Relaxed structures from a DFT study of SiI2 adsorbed on Si-terminated C54-TiSi2(111)

They can include metastable forms and reference structures, such as a clean host or a free molecule. Learned potentials proposed many of the starting structures, and made any amorphous part.

A slab (I2Si49Ti24), relaxed in rev-vdW-DF2 with the first 30 atoms held:
75
Lattice="11.8869 0 0 -3.2621 11.4608 0 0 0 22.5" pbc="T T F"
Si 0.07 2.651 6
Si 6.014 2.651 6
Si 2.945 6.471 6
Si 8.889 6.471 6
Si -0.123 10.292 6
Si 5.82 10.292 6
Si 3.042 1.896 6.934
Si 8.986 1.896 6.934
Si -0.026 5.716 6.934
Si 5.917 5.716 6.934
Si 2.849 9.536 6.934
Si 8.792 9.536 6.934
Ti 5.072 0.384 7.256
Ti 11.016 0.384 7.256
Ti 2.004 4.204 7.256
Ti 7.947 4.204 7.256
Ti -1.065 8.024 7.256
Ti 4.879 8.024 7.256
Ti -0.968 3.448 8.19
Ti 4.975 3.448 8.19
Ti 1.907 7.269 8.19
Ti 7.85 7.269 8.19
Ti -1.162 11.089 8.19
Ti 4.782 11.089 8.19
Si 1.062 1.936 8.512
Si 7.005 1.936 8.512
Si 3.937 5.757 8.512
Si 9.88 5.757 8.512
Si 0.868 9.577 8.512
Si 6.812 9.577 8.512
Si 0.911 5.051 9.439
Si 4.001 1.205 9.456
Si 9.932 1.204 9.456
Si 6.873 5.036 9.455
Si 3.802 8.85 9.457
Si -2.145 8.852 9.455
Si 2.903 3.447 9.727
Si 8.87 3.46 9.733
Si -0.151 7.288 9.732
Si 5.795 7.275 9.731
Si 2.734 11.093 9.734
Si 8.663 11.091 9.726
Si -0.051 2.718 10.529
Si 5.926 2.714 10.523
Si 2.815 6.515 10.54
Si 8.764 6.522 10.541
Si -0.243 10.333 10.543
Si 5.694 10.338 10.545
Ti 1.984 1.175 11.103
Ti 7.937 1.186 11.145
Ti -1.077 5.013 11.14
Ti 4.873 5.001 11.127
Ti 1.799 8.827 11.132
Ti 7.742 8.826 11.125
Ti 4.943 0.439 11.894
Ti 10.866 0.445 11.899
Ti 1.852 4.277 11.935
Ti 7.805 4.282 11.887
Ti -1.215 8.093 11.899
Ti 4.734 8.086 11.893
Si -2.326 10.394 12.244
Si 3.81 2.709 12.255
Si 9.765 2.767 12.262
Si 0.747 6.59 12.251
Si 6.676 6.573 12.277
Si 3.625 10.385 12.264
Si 0.201 2.572 12.878
Si 6.134 2.634 12.891
Si 3.089 6.424 12.912
Si 9.013 6.44 12.9
Si 5.955 10.245 12.909
Si -0.004 10.289 12.907
Si 2.527 3.617 14.238
I 2.03 1.601 15.665
I 3.97 4.971 15.824

A slab (I2Si49Ti24), relaxed in rev-vdW-DF2 with the first 30 atoms held:
75
Lattice="11.8869 0 0 -3.2621 11.4608 0 0 0 22.5" pbc="T T F"
Si 0.07 2.651 6
Si 6.014 2.651 6
Si 2.945 6.471 6
Si 8.889 6.471 6
Si -0.123 10.292 6
Si 5.82 10.292 6
Si 3.042 1.896 6.934
Si 8.986 1.896 6.934
Si -0.026 5.716 6.934
Si 5.917 5.716 6.934
Si 2.849 9.536 6.934
Si 8.792 9.536 6.934
Ti 5.072 0.384 7.256
Ti 11.016 0.384 7.256
Ti 2.004 4.204 7.256
Ti 7.947 4.204 7.256
Ti -1.065 8.024 7.256
Ti 4.879 8.024 7.256
Ti -0.968 3.448 8.19
Ti 4.975 3.448 8.19
Ti 1.907 7.269 8.19
Ti 7.85 7.269 8.19
Ti -1.162 11.089 8.19
Ti 4.782 11.089 8.19
Si 1.062 1.936 8.512
Si 7.005 1.936 8.512
Si 3.937 5.757 8.512
Si 9.88 5.757 8.512
Si 0.868 9.577 8.512
Si 6.812 9.577 8.512
Si 3.977 1.212 9.445
Si -2.12 8.834 9.436
Si 9.935 1.209 9.469
Si 0.93 5.016 9.456
Si 6.865 5.021 9.454
Si 3.803 8.854 9.461
Si 2.921 3.458 9.732
Si 8.868 3.451 9.728
Si -0.141 7.259 9.723
Si 5.787 7.28 9.717
Si 2.704 11.106 9.727
Si 8.677 11.075 9.723
Si -0.071 2.665 10.547
Si 5.85 2.691 10.543
Si 8.781 6.5 10.542
Si -0.237 10.364 10.548
Si 2.811 6.516 10.553
Si 5.726 10.361 10.631
Ti 1.994 1.181 11.119
Ti 7.89 1.206 11.088
Ti -1.067 4.998 11.124
Ti 4.857 5.011 11.124
Ti 1.8 8.832 11.145
Ti 7.792 8.815 11.104
Ti 10.902 0.392 11.898
Ti 1.849 4.25 11.898
Ti 7.833 4.265 11.884
Ti -1.183 8.049 11.887
Ti 4.763 8.047 11.921
Ti 4.908 0.428 11.958
Si 3.822 2.758 12.247
Si 0.776 6.549 12.245
Si 6.735 6.536 12.182
Si -2.221 10.377 12.248
Si 3.796 10.425 12.178
Si 9.743 2.724 12.301
Si 0.212 2.593 12.909
Si 6.162 2.663 12.899
Si 3.094 6.413 12.923
Si 9.054 6.426 12.916
Si 0.089 10.053 12.912
Si 6.367 9.755 13.025
Si 8.758 0.464 13.387
I 1.353 11.289 14.888
I 8.44 1.128 15.758

A slab (I2Si49Ti24), relaxed in rev-vdW-DF2 with the first 30 atoms held:
75
Lattice="11.8869 0 0 -3.2621 11.4608 0 0 0 22.5" pbc="T T F"
Si 0.07 2.651 6
Si 6.014 2.651 6
Si 2.945 6.471 6
Si 8.889 6.471 6
Si -0.123 10.292 6
Si 5.82 10.292 6
Si 3.042 1.896 6.934
Si 8.986 1.896 6.934
Si -0.026 5.716 6.934
Si 5.917 5.716 6.934
Si 2.849 9.536 6.934
Si 8.792 9.536 6.934
Ti 5.072 0.384 7.256
Ti 11.016 0.384 7.256
Ti 2.004 4.204 7.256
Ti 7.947 4.204 7.256
Ti -1.065 8.024 7.256
Ti 4.879 8.024 7.256
Ti -0.968 3.448 8.19
Ti 4.975 3.448 8.19
Ti 1.907 7.269 8.19
Ti 7.85 7.269 8.19
Ti -1.162 11.089 8.19
Ti 4.782 11.089 8.19
Si 1.062 1.936 8.512
Si 7.005 1.936 8.512
Si 3.937 5.757 8.512
Si 9.88 5.757 8.512
Si 0.868 9.577 8.512
Si 6.812 9.577 8.512
Si -2.158 8.876 9.436
Si 3.994 1.209 9.459
Si 9.934 1.212 9.457
Si 0.932 5.03 9.459
Si 6.863 5.028 9.453
Si 3.802 8.853 9.456
Si 2.926 3.455 9.741
Si 8.858 3.454 9.729
Si -0.155 7.268 9.721
Si 5.799 7.276 9.729
Si 2.725 11.095 9.73
Si 8.671 11.106 9.739
Si -0.047 2.691 10.54
Si 5.885 2.699 10.544
Si 2.845 6.528 10.53
Si -0.246 10.329 10.528
Si 5.692 10.347 10.54
Si 8.78 6.539 10.559
Ti 1.988 1.173 11.142
Ti 7.93 1.187 11.124
Ti -1.081 4.99 11.109
Ti 4.871 5.007 11.143
Ti 1.804 8.822 11.13
Ti 7.729 8.83 11.123
Ti 4.936 0.448 11.895
Ti 10.86 0.451 11.896
Ti 1.864 4.267 11.902
Ti 7.791 4.253 11.902
Ti -1.191 8.091 11.904
Ti 4.737 8.094 11.891
Si 0.723 6.551 12.243
Si 3.81 2.745 12.265
Si 9.75 2.747 12.254
Si 6.704 6.589 12.253
Si -2.36 10.38 12.268
Si 3.616 10.393 12.269
Si 0.188 2.633 12.902
Si 6.144 2.6 12.908
Si 9.016 6.301 12.915
Si 3.046 6.453 12.893
Si 5.955 10.242 12.901
Si -0.023 10.293 12.879
Si -1.231 7.555 14.334
I -0.381 5.659 15.724
I -2.365 9.044 16.008

A slab (I2Si49Ti24), relaxed in rev-vdW-DF2 with the first 30 atoms held:
75
Lattice="11.8869 0 0 -3.2621 11.4608 0 0 0 22.5" pbc="T T F"
Si 0.07 2.651 6
Si 6.014 2.651 6
Si 2.945 6.471 6
Si 8.889 6.471 6
Si -0.123 10.292 6
Si 5.82 10.292 6
Si 3.042 1.896 6.934
Si 8.986 1.896 6.934
Si -0.026 5.716 6.934
Si 5.917 5.716 6.934
Si 2.849 9.536 6.934
Si 8.792 9.536 6.934
Ti 5.072 0.384 7.256
Ti 11.016 0.384 7.256
Ti 2.004 4.204 7.256
Ti 7.947 4.204 7.256
Ti -1.065 8.024 7.256
Ti 4.879 8.024 7.256
Ti -0.968 3.448 8.19
Ti 4.975 3.448 8.19
Ti 1.907 7.269 8.19
Ti 7.85 7.269 8.19
Ti -1.162 11.089 8.19
Ti 4.782 11.089 8.19
Si 1.062 1.936 8.512
Si 7.005 1.936 8.512
Si 3.937 5.757 8.512
Si 9.88 5.757 8.512
Si 0.868 9.577 8.512
Si 6.812 9.577 8.512
Si 6.855 5.056 9.436
Si 3.988 1.207 9.453
Si 9.944 1.209 9.46
Si 0.928 5.032 9.456
Si -2.143 8.85 9.459
Si 3.797 8.852 9.457
Si 8.857 3.447 9.721
Si 2.924 3.456 9.729
Si -0.15 7.274 9.73
Si 5.796 7.285 9.739
Si 2.721 11.094 9.729
Si 8.676 11.095 9.741
Si -0.029 2.708 10.53
Si 2.818 6.526 10.541
Si 8.766 6.508 10.529
Si -0.253 10.339 10.544
Si 5.703 10.332 10.54
Si 5.905 2.719 10.559
Ti 1.996 1.187 11.143
Ti 7.931 1.17 11.109
Ti -1.07 5.002 11.13
Ti 4.854 5.01 11.123
Ti 1.794 8.828 11.124
Ti 7.738 8.814 11.142
Ti 4.916 0.433 11.902
Ti 10.876 0.446 11.902
Ti 1.863 4.274 11.89
Ti 7.822 4.271 11.905
Ti -1.201 8.089 11.895
Ti 4.723 8.092 11.896
Si 9.735 2.731 12.243
Si 3.829 2.769 12.252
Si 0.741 6.573 12.269
Si 6.652 6.56 12.268
Si -2.327 10.386 12.265
Si 3.613 10.388 12.253
Si 6.141 2.482 12.915
Si 0.171 2.632 12.892
Si 3.08 6.421 12.901
Si 8.989 6.473 12.88
Si 0.007 10.241 12.909
Si 5.938 10.274 12.902
Si 7.785 3.734 14.332
I 8.633 1.835 15.722
I 6.666 5.227 16.015

A slab (I2Si49Ti24), relaxed in rev-vdW-DF2 with the first 30 atoms held:
75
Lattice="11.8869 0 0 -3.2621 11.4608 0 0 0 22.5" pbc="T T F"
Si 0.07 2.651 6
Si 6.014 2.651 6
Si 2.945 6.471 6
Si 8.889 6.471 6
Si -0.123 10.292 6
Si 5.82 10.292 6
Si 3.042 1.896 6.934
Si 8.986 1.896 6.934
Si -0.026 5.716 6.934
Si 5.917 5.716 6.934
Si 2.849 9.536 6.934
Si 8.792 9.536 6.934
Ti 5.072 0.384 7.256
Ti 11.016 0.384 7.256
Ti 2.004 4.204 7.256
Ti 7.947 4.204 7.256
Ti -1.065 8.024 7.256
Ti 4.879 8.024 7.256
Ti -0.968 3.448 8.19
Ti 4.975 3.448 8.19
Ti 1.907 7.269 8.19
Ti 7.85 7.269 8.19
Ti -1.162 11.089 8.19
Ti 4.782 11.089 8.19
Si 1.062 1.936 8.512
Si 7.005 1.936 8.512
Si 3.937 5.757 8.512
Si 9.88 5.757 8.512
Si 0.868 9.577 8.512
Si 6.812 9.577 8.512
Si 3.792 8.85 9.445
Si 3.994 1.22 9.454
Si 9.939 1.209 9.463
Si 0.918 5.024 9.454
Si 6.873 5.03 9.46
Si -2.141 8.847 9.456
Si 2.916 3.46 9.732
Si 8.866 3.454 9.74
Si -0.15 7.274 9.725
Si 5.801 7.269 9.739
Si 2.714 11.099 9.739
Si 8.67 11.088 9.726
Si -0.054 2.705 10.546
Si 5.9 2.7 10.544
Si 2.824 6.534 10.524
Si 8.767 6.52 10.534
Si 5.679 10.332 10.518
Si -0.249 10.352 10.551
Ti 1.986 1.191 11.117
Ti -1.079 5.008 11.137
Ti 4.861 5.006 11.13
Ti 1.785 8.819 11.094
Ti 7.74 8.827 11.127
Ti 7.936 1.179 11.151
Ti 4.92 0.455 11.903
Ti 10.897 0.462 11.882
Ti 1.857 4.265 11.909
Ti 7.808 4.272 11.902
Ti -1.204 8.093 11.889
Ti 4.723 8.094 11.922
Si 3.808 2.746 12.247
Si 0.77 6.592 12.225
Si 9.761 2.753 12.263
Si 6.666 6.571 12.287
Si -2.304 10.395 12.261
Si 3.569 10.39 12.38
Si 0.209 2.615 12.913
Si 6.135 2.634 12.907
Si 3.105 6.361 12.87
Si 9.008 6.443 12.892
Si 0.049 10.219 12.917
Si 6.026 10.261 12.863
Si 3.899 8.684 14.234
I 1.802 8.442 15.623
I 5.523 9.551 16.017
